Relaxed crystal structures

SrZn3O4 (I-42m), relaxed in HSE06:
{"group": "I-42m", "cell": {"a": 4.972, "c": 8.815}, "sites": [["Zn", "2a", 0, 0, 0], ["Sr", "2b", 0, 0, 0.5], ["Zn", "4d", 0, 0.5, 0.25], ["O", "8i", 0.2166, 0.2166, 0.1431]]}

SrMg3O4 (I-42m), relaxed in HSE06:
{"group": "I-42m", "cell": {"a": 5.279, "c": 7.443}, "sites": [["Mg", "2a", 0, 0, 0], ["Sr", "2b", 0, 0, 0.5], ["Mg", "4d", 0, 0.5, 0.25], ["O", "8i", 0.2157, 0.2157, 0.1517]]}

SrZn4O5 (Amm2), relaxed in HSE06:
{"group": "Amm2", "cell": {"a": 3.237, "b": 15.329, "c": 5.16}, "sites": [["Sr", "2a", 0, 0, 0.14], ["O", "2b", 0.5, 0, 0.4854], ["Zn", "4e", 0.5, 0.1181, 0.6121], ["O", "4e", 0.5, 0.1255, -0.0038], ["Zn", "4d", 0, 0.196, 0.0998], ["O", "4d", 0, 0.1832, 0.4855]]}

SrCd2O3 (P-3m1), relaxed in HSE06:
{"group": "P-3m1", "cell": {"a": 3.455, "c": 8.24}, "sites": [["Sr", "1a", 0, 0, 0], ["Cd", "2d", "1/3", "2/3", 0.6589], ["O", "2d", "1/3", "2/3", 0.1805], ["O", "1b", 0, 0, 0.5]]}

SrGa2O4 (R-3m), relaxed in HSE06:
{"group": "R-3m", "cell": {"a": 3.575, "c": 25.432}, "sites": [["Sr", "3a", 0, 0, 0], ["Ga", "6c", 0, 0, 0.2116], ["O", "6c", 0, 0, 0.2807], ["O", "6c", 0, 0, 0.1355]]}

MgGa2O4 (R-3m), relaxed in HSE06:
{"group": "R-3m", "cell": {"a": 3.095, "c": 29.015}, "sites": [["Mg", "3a", 0, 0, 0], ["Ga", "6c", 0, 0, 0.2348], ["O", "6c", 0, 0, 0.2959], ["O", "6c", 0, 0, 0.1203]]}
